Relaxed structures from a DFT study of C on Si's site at the perfect 60° dislocation in Si (Fd-3m)

They can include metastable forms and reference structures, such as a clean host or a free molecule. Learned potentials proposed many of the starting structures, and made any amorphous part.

The defect in the dipole's cell (CSi575, charge +2), relaxed in r2SCAN:
576
Lattice="18.2425 -18.9558 -1.0481 21.6862 18.9558 0.6063 0 0 15.3992" pbc="T T T"
Si 23.874 -0.331 -0.19
Si 26.022 0.54 -0.208
Si 17.629 -2.757 -0.069
Si 19.811 -16.205 0.01
Si 22.099 -15.404 0.021
Si 20.061 -6.707 0.045
Si 22.276 -5.901 0.044
Si 15.476 -3.595 -0.002
Si 22.131 -3.526 -0.04
Si 24.347 -2.688 -0.022
Si 15.459 -15.435 0.063
Si 15.633 -13.082 0.135
Si 22.271 -13.034 0.07
Si 17.841 -12.251 0.087
Si 24.546 -12.269 0.11
Si 17.895 -9.887 0.105
Si 24.594 -9.873 0.106
Si 20.107 -9.076 0.079
Si 13.5 -6.831 0.142
Si 26.845 -6.645 0.118
Si 15.643 -5.947 0.079
Si 29.097 -3.3 0.134
Si 11.297 -3.176 0.139
Si 13.54 -9.148 0.17
Si 26.851 -9.072 0.165
Si 29.097 -5.755 0.182
Si 11.34 -9.88 0.343
Si 31.529 -2.626 0.345
Si 10.893 -0.927 0.326
Si 32.188 -0.305 0.437
Si 9.128 -6.149 0.477
Si 38.786 -0.427 0.512
Si 34.473 0.398 0.515
Si 6.914 -6.795 0.606
Si 9.146 -3.863 0.591
Si 34.921 2.733 0.726
Si 4.997 -2.748 0.759
Si 30.745 3.862 0.863
Si 33.032 6.775 0.878
Si 5.433 -0.411 0.969
Si 7.708 0.312 1.037
Si 1.137 0.405 0.973
Si 30.819 6.14 1.002
Si 28.997 0.983 1.128
Si 8.397 2.621 1.132
Si 28.522 3.264 1.064
Si 28.597 9.855 1.14
Si 10.843 3.292 1.34
Si 10.841 5.746 1.294
Si 26.474 6.727 1.287
Si 13.088 9.061 1.312
Si 26.421 9.065 1.278
Si 24.536 3.593 1.436
Si 17.681 5.913 1.433
Si 24.301 5.935 1.408
Si 13.096 6.635 1.358
Si 19.894 6.708 1.432
Si 19.839 9.072 1.401
Si 15.344 9.862 1.373
Si 22.052 9.874 1.376
Si 22.1 12.234 1.396
Si 15.39 12.257 1.37
Si 17.665 13.019 1.411
Si 24.309 13.055 1.35
Si 24.466 15.41 1.424
Si 15.631 2.728 1.494
Si 22.368 2.754 1.513
Si 17.844 3.547 1.514
Si 17.83 15.388 1.461
Si 20.116 16.184 1.474
Si 13.978 -0.452 1.669
Si 20.55 -0.404 1.719
Si 27.183 -0.277 1.745
Si 16.119 0.391 1.659
Si 22.731 0.413 1.726
Si 18.742 -15.405 1.945
Si 18.761 -3.561 1.872
Si 25.555 -3.481 1.936
Si 14.377 -2.802 1.916
Si 20.949 -2.751 1.861
Si 16.502 -16.24 1.969
Si 18.926 -13.042 2.003
Si 21.165 -12.238 1.995
Si 21.222 -9.867 2.003
Si 16.796 -9.097 2.033
Si 23.46 -9.075 2.019
Si 16.741 -6.741 2.006
Si 23.426 -6.691 1.98
Si 18.927 -5.923 1.961
Si 25.66 -5.871 2.017
Si 12.362 -3.905 2.046
Si 27.796 -2.591 1.994
Si 14.571 -12.262 2.066
Si 14.61 -9.925 2.094
Si 27.974 -9.92 2.109
Si 30.229 -6.619 2.132
Si 12.437 -6.187 2.119
Si 32.518 -5.877 2.24
Si 10.237 -9.163 2.305
Si 32.634 -3.488 2.277
Si 34.982 -2.762 2.344
Si 31.122 0.746 2.251
Si 10.231 -6.865 2.367
Si 35.482 -0.429 2.434
Si 8.13 -2.953 2.548
Si 37.754 0.377 2.452
Si 5.869 -5.973 2.551
Si 5.945 -3.646 2.654
Si 33.906 3.622 2.653
Si 10.847 -0.892 2.772
Si 31.687 2.963 2.751
Si 34.05 5.947 2.778
Si 2.185 -0.403 2.9
Si 4.473 0.403 2.936
Si 8.569 -0.668 2.957
Si 4.946 2.742 2.996
Si 29.714 6.826 2.976
Si 29.698 9.126 3.041
Si 7.295 3.466 3.06
Si 7.418 5.857 3.092
Si 27.649 3.724 3.248
Si 27.547 6.04 3.243
Si 9.709 6.6 3.196
Si 11.963 9.903 3.218
Si 25.33 9.886 3.205
Si 12.153 2.628 3.32
Si 14.288 5.878 3.304
Si 16.524 6.691 3.344
Si 23.194 6.727 3.324
Si 16.483 9.072 3.308
Si 23.142 9.078 3.295
Si 18.723 9.858 3.325
Si 18.774 12.228 3.335
Si 25.358 12.223 3.25
Si 21.016 13.026 3.33
Si 25.562 2.803 3.411
Si 14.403 3.496 3.382
Si 21.218 3.558 3.429
Si 21.012 5.914 3.363
Si 21.192 15.387 3.391
Si 23.437 16.213 3.373
Si 12.694 0.31 3.498
Si 19.022 2.752 3.452
Si 17.227 -0.417 3.624
Si 19.396 0.403 3.616
Si 23.927 -0.386 3.677
Si 26.091 0.494 3.674
Si 15.488 -3.598 3.843
Si 22.113 -3.55 3.808
Si 17.639 -2.761 3.786
Si 24.33 -2.734 3.831
Si 19.806 -16.203 3.864
Si 15.432 -15.435 3.893
Si 22.091 -15.398 3.871
Si 22.268 -13.03 3.919
Si 17.834 -12.256 3.934
Si 20.101 -9.085 3.926
Si 20.052 -6.717 3.891
Si 15.644 -5.953 3.935
Si 22.267 -5.919 3.891
Si 11.221 -2.992 3.852
Si 15.622 -13.081 3.973
Si 24.543 -12.266 3.957
Si 17.888 -9.893 3.952
Si 24.592 -9.872 3.953
Si 26.849 -9.073 4.012
Si 13.514 -6.871 4.047
Si 26.84 -6.647 3.965
Si 29.09 -5.761 4.027
Si 29.081 -3.31 3.975
Si 13.544 -9.182 4.051
Si 11.338 -9.905 4.201
Si 31.497 -2.634 4.182
Si 32.023 -0.292 4.192
Si 9.14 -6.095 4.317
Si 34.374 0.41 4.316
Si 6.927 -6.761 4.45
Si 9.14 -3.798 4.418
Si 38.794 -0.431 4.366
Si 34.881 2.736 4.549
Si 5.021 -2.752 4.623
Si 33.01 6.745 4.738
Si 1.125 0.408 4.819
Si 30.783 3.793 4.779
Si 5.534 -0.425 4.857
Si 30.794 6.087 4.872
Si 7.878 0.29 4.974
Si 8.432 2.627 4.993
Si 28.603 9.887 4.987
Si 10.849 5.75 5.149
Si 26.432 6.844 5.138
Si 26.4 9.154 5.132
Si 10.861 3.3 5.199
Si 24.298 5.94 5.245
Si 13.101 6.637 5.21
Si 13.09 9.062 5.164
Si 15.346 9.861 5.224
Si 22.054 9.874 5.227
Si 22.103 12.235 5.247
Si 15.392 12.256 5.221
Si 24.319 13.041 5.201
Si 15.625 2.728 5.338
Si 28.694 2.981 5.267
Si 24.462 3.588 5.329
Si 17.677 5.909 5.284
Si 19.891 6.703 5.285
Si 19.841 9.07 5.251
Si 17.667 13.015 5.262
Si 17.833 15.383 5.312
Si 24.483 15.401 5.28
Si 20.117 16.181 5.323
Si 22.312 2.752 5.384
Si 17.847 3.541 5.359
Si 13.847 -0.497 5.493
Si 16.017 0.379 5.494
Si 22.718 0.408 5.545
Si 20.552 -0.412 5.553
Si 18.76 -3.569 5.726
Si 20.947 -2.76 5.712
Si 27.24 -0.322 5.668
Si 16.469 -16.235 5.813
Si 18.722 -15.409 5.794
Si 21.159 -12.244 5.846
Si 23.417 -6.704 5.831
Si 18.933 -5.929 5.812
Si 12.29 -3.736 5.808
Si 25.541 -3.508 5.791
Si 14.38 -2.806 5.754
Si 18.917 -13.046 5.852
Si 14.585 -12.278 5.922
Si 21.215 -9.874 5.854
Si 16.8 -9.098 5.884
Si 23.455 -9.086 5.87
Si 16.747 -6.741 5.857
Si 12.389 -6.061 5.935
Si 25.652 -5.891 5.871
Si 27.788 -2.638 5.853
Si 14.627 -9.951 5.955
Si 27.975 -9.915 5.957
Si 30.228 -6.612 5.98
Si 10.24 -9.146 6.147
Si 32.516 -5.867 6.086
Si 32.633 -3.473 6.119
Si 10.223 -6.844 6.207
Si 34.979 -2.755 6.186
Si 35.438 -0.415 6.243
Si 31.351 0.651 6.222
Si 37.729 0.381 6.282
Si 5.886 -5.962 6.409
Si 8.191 -2.949 6.424
Si 29.076 0.894 6.39
Si 5.989 -3.632 6.519
Si 33.973 3.621 6.533
Si 31.787 2.931 6.646
Si 34.063 5.946 6.634
Si 2.168 -0.407 6.729
Si 4.435 0.411 6.745
Si 4.946 2.745 6.835
Si 29.705 6.846 6.824
Si 8.77 -0.723 6.916
Si 7.295 3.48 6.898
Si 7.418 5.867 6.936
Si 29.7 9.145 6.884
Si 9.708 6.607 7.044
Si 27.58 3.872 7.132
Si 27.503 6.154 7.066
Si 23.144 9.082 7.148
Si 11.964 9.908 7.068
Si 25.331 9.902 7.089
Si 25.368 12.238 7.119
Si 12.161 2.598 7.18
Si 14.408 3.486 7.237
Si 14.287 5.871 7.157
Si 21.016 5.913 7.216
Si 16.522 6.686 7.196
Si 23.201 6.728 7.172
Si 16.483 9.068 7.158
Si 18.723 9.854 7.176
Si 18.774 12.223 7.185
Si 21.014 13.022 7.18
Si 21.187 15.383 7.239
Si 23.429 16.204 7.216
Si 19.004 2.748 7.311
Si 25.561 2.784 7.256
Si 21.192 3.552 7.301
Si 17.223 -0.416 7.442
Si 12.757 0.283 7.423
Si 23.817 -0.407 7.512
Si 19.402 0.399 7.451
Si 25.957 0.434 7.498
Si 17.629 -2.759 7.631
Si 19.809 -16.207 7.705
Si 22.097 -15.406 7.718
Si 20.048 -6.723 7.745
Si 22.261 -5.927 7.744
Si 15.475 -3.596 7.699
Si 22.104 -3.561 7.66
Si 24.315 -2.742 7.68
Si 15.441 -15.438 7.771
Si 15.625 -13.087 7.836
Si 22.27 -13.036 7.769
Si 17.834 -12.257 7.787
Si 24.545 -12.271 7.809
Si 17.886 -9.895 7.805
Si 24.593 -9.876 7.805
Si 20.099 -9.089 7.778
Si 13.499 -6.834 7.843
Si 26.843 -6.649 7.817
Si 15.643 -5.95 7.78
Si 29.093 -3.306 7.835
Si 11.3 -3.172 7.839
Si 13.538 -9.153 7.873
Si 26.85 -9.075 7.864
Si 29.096 -5.759 7.881
Si 11.338 -9.886 8.046
Si 31.531 -2.634 8.048
Si 10.894 -0.924 8.027
Si 32.211 -0.322 8.147
Si 9.131 -6.141 8.18
Si 38.783 -0.427 8.208
Si 34.483 0.395 8.216
Si 6.916 -6.788 8.309
Si 9.148 -3.857 8.293
Si 34.897 2.731 8.445
Si 4.997 -2.751 8.46
Si 30.772 3.837 8.612
Si 33.016 6.765 8.581
Si 5.433 -0.413 8.669
Si 7.708 0.311 8.738
Si 1.136 0.402 8.669
Si 30.8 6.12 8.714
Si 29.03 0.916 8.843
Si 8.398 2.621 8.832
Si 28.598 9.864 8.844
Si 10.846 3.293 9.039
Si 10.842 5.746 8.994
Si 26.441 6.806 9.039
Si 13.088 9.061 9.011
Si 26.402 9.123 9.013
Si 28.623 3.156 9.088
Si 17.682 5.912 9.135
Si 24.295 5.933 9.097
Si 13.097 6.635 9.058
Si 19.895 6.705 9.136
Si 19.842 9.071 9.103
Si 15.345 9.863 9.071
Si 22.053 9.875 9.078
Si 22.1 12.234 9.097
Si 15.39 12.259 9.068
Si 17.665 13.02 9.109
Si 24.314 13.044 9.061
Si 24.468 15.401 9.129
Si 15.638 2.729 9.199
Si 22.319 2.745 9.245
Si 17.854 3.547 9.223
Si 24.47 3.581 9.173
Si 17.83 15.39 9.158
Si 20.117 16.184 9.172
Si 13.979 -0.452 9.371
Si 20.541 -0.412 9.423
Si 27.176 -0.301 9.444
Si 16.121 0.39 9.361
Si 22.72 0.402 9.431
Si 18.745 -15.406 9.641
Si 18.754 -3.567 9.574
Si 25.544 -3.5 9.637
Si 14.378 -2.803 9.618
Si 20.943 -2.761 9.563
Si 16.506 -16.242 9.666
Si 18.925 -13.044 9.7
Si 21.164 -12.241 9.694
Si 21.219 -9.871 9.703
Si 16.791 -9.102 9.734
Si 23.458 -9.081 9.719
Si 16.736 -6.746 9.708
Si 23.421 -6.7 9.681
Si 18.923 -5.929 9.662
Si 25.656 -5.884 9.719
Si 12.363 -3.906 9.745
Si 27.785 -2.611 9.694
Si 14.564 -12.27 9.766
Si 14.605 -9.931 9.797
Si 27.974 -9.92 9.808
Si 30.229 -6.62 9.832
Si 12.436 -6.188 9.819
Si 32.518 -5.88 9.941
Si 10.235 -9.166 10.006
Si 32.637 -3.493 9.98
Si 34.984 -2.764 10.044
Si 31.143 0.708 9.971
Si 10.231 -6.867 10.068
Si 35.487 -0.432 10.137
Si 37.757 0.375 10.153
Si 5.868 -5.973 10.256
Si 8.13 -2.953 10.251
Si 5.944 -3.646 10.357
Si 33.886 3.606 10.394
Si 10.847 -0.894 10.474
Si 31.663 2.937 10.52
Si 34.042 5.934 10.48
Si 2.184 -0.402 10.598
Si 4.472 0.403 10.635
Si 8.568 -0.669 10.659
Si 4.946 2.742 10.693
Si 29.709 6.824 10.688
Si 29.696 9.124 10.742
Si 7.295 3.466 10.758
Si 7.418 5.857 10.791
Si 9.708 6.6 10.895
Si 11.963 9.902 10.918
Si 12.153 2.627 11.02
Si 14.288 5.878 11.005
Si 27.542 6.044 10.955
Si 16.524 6.691 11.045
Si 23.196 6.728 11.019
Si 16.483 9.072 11.007
Si 23.141 9.078 10.999
Si 18.723 9.858 11.025
Si 25.331 9.883 10.958
Si 18.774 12.228 11.034
Si 25.358 12.222 10.977
Si 21.016 13.026 11.03
Si 25.563 2.802 11.119
Si 14.403 3.495 11.083
Si 21.015 5.913 11.069
Si 21.192 15.388 11.09
Si 23.437 16.212 11.073
Si 12.693 0.308 11.2
Si 19.026 2.752 11.174
Si 21.224 3.557 11.17
Si 27.648 3.731 11.164
Si 17.228 -0.419 11.328
Si 19.396 0.401 11.323
Si 23.93 -0.388 11.377
Si 26.097 0.492 11.374
Si 15.487 -3.601 11.545
Si 22.113 -3.55 11.51
Si 17.638 -2.763 11.489
Si 24.33 -2.736 11.532
Si 19.811 -16.202 11.56
Si 15.451 -15.436 11.595
Si 22.095 -15.397 11.569
Si 22.269 -13.03 11.619
Si 17.837 -12.256 11.632
Si 20.102 -9.085 11.626
Si 20.053 -6.717 11.592
Si 15.641 -5.956 11.637
Si 22.267 -5.919 11.592
Si 11.22 -2.996 11.552
Si 15.627 -13.081 11.671
Si 24.543 -12.266 11.657
Si 17.89 -9.892 11.652
Si 24.593 -9.872 11.654
Si 26.849 -9.074 11.713
Si 13.511 -6.875 11.748
Si 26.84 -6.648 11.667
Si 29.091 -5.763 11.727
Si 29.082 -3.313 11.675
Si 13.538 -9.186 11.753
Si 11.331 -9.914 11.902
Si 31.501 -2.64 11.887
Si 32.04 -0.301 11.91
Si 9.137 -6.102 12.018
Si 34.387 0.403 12.026
Si 9.139 -3.804 12.119
Si 38.796 -0.432 12.068
Si 6.924 -6.769 12.153
Si 5.02 -2.75 12.325
Si 34.909 2.727 12.258
Si 33.01 6.737 12.437
Si 1.125 0.411 12.517
Si 30.668 3.798 12.544
Si 5.533 -0.423 12.558
Si 30.794 6.085 12.58
Si 7.877 0.291 12.674
Si 8.431 2.627 12.692
Si 28.6 9.878 12.69
Si 10.848 5.75 12.848
Si 10.859 3.3 12.898
Si 24.303 5.946 12.938
Si 13.1 6.637 12.909
Si 26.471 6.759 12.906
Si 13.089 9.062 12.863
Si 26.421 9.093 12.872
Si 15.345 9.861 12.924
Si 22.052 9.873 12.929
Si 22.101 12.235 12.949
Si 15.392 12.254 12.922
Si 24.315 13.051 12.912
Si 15.618 2.724 13.041
Si 17.677 5.908 12.985
Si 19.892 6.704 12.987
Si 19.838 9.071 12.953
Si 17.666 13.015 12.961
Si 17.834 15.382 13.012
Si 24.48 15.409 12.985
Si 20.117 16.181 13.023
Si 22.372 2.761 13.119
Si 17.838 3.539 13.066
Si 24.535 3.607 13.066
Si 13.843 -0.504 13.193
Si 16.013 0.375 13.195
Si 20.563 -0.404 13.256
Si 22.731 0.417 13.25
Si 28.536 3.111 13.312
Si 18.766 -3.564 13.428
Si 20.953 -2.751 13.413
Si 27.256 -0.308 13.363
Si 16.488 -16.236 13.512
Si 18.735 -15.407 13.493
Si 21.162 -12.241 13.546
Si 23.422 -6.697 13.532
Si 18.937 -5.923 13.513
Si 12.282 -3.752 13.508
Si 25.551 -3.495 13.491
Si 14.372 -2.816 13.455
Si 18.921 -13.044 13.552
Si 14.596 -12.273 13.62
Si 21.218 -9.87 13.554
Si 16.805 -9.094 13.584
Si 23.457 -9.08 13.571
Si 16.751 -6.738 13.558
Si 12.374 -6.081 13.635
Si 25.656 -5.881 13.572
Si 27.797 -2.628 13.551
Si 14.632 -9.947 13.654
Si 27.975 -9.915 13.658
Si 30.229 -6.613 13.681
Si 10.208 -9.188 13.846
Si 32.517 -5.87 13.788
Si 32.635 -3.477 13.822
Si 10.205 -6.877 13.905
Si 34.981 -2.758 13.887
Si 31.344 0.693 13.913
Si 35.445 -0.419 13.951
Si 37.735 0.381 13.986
Si 5.885 -5.962 14.109
Si 8.191 -2.95 14.123
Si 29.061 0.928 14.114
Si 5.988 -3.633 14.219
Si 33.994 3.631 14.221
Si 31.807 2.962 14.335
Si 34.077 5.953 14.331
Si 2.167 -0.4 14.43
Si 4.434 0.414 14.446
Si 4.946 2.747 14.536
Si 29.65 6.769 14.525
Si 8.768 -0.724 14.615
Si 7.295 3.481 14.599
Si 7.417 5.868 14.637
Si 29.66 9.084 14.584
Si 9.708 6.607 14.744
Si 27.524 5.793 14.782
Si 23.146 9.077 14.848
Si 11.964 9.908 14.768
Si 25.335 9.893 14.789
Si 25.369 12.233 14.819
Si 12.155 2.596 14.879
Si 25.859 2.962 14.949
Si 14.399 3.485 14.936
C 27.578 3.865 14.865
Si 14.284 5.87 14.856
Si 21.021 5.915 14.916
Si 16.52 6.687 14.895
Si 23.209 6.724 14.873
Si 16.481 9.067 14.858
Si 18.719 9.855 14.875
Si 18.772 12.224 14.885
Si 21.011 13.023 14.88
Si 21.185 15.384 14.939
Si 23.424 16.215 14.916
Si 19.009 2.748 15.01
Si 21.198 3.555 15.001
Si 17.224 -0.415 15.141
Si 12.754 0.282 15.121
Si 19.404 0.401 15.15
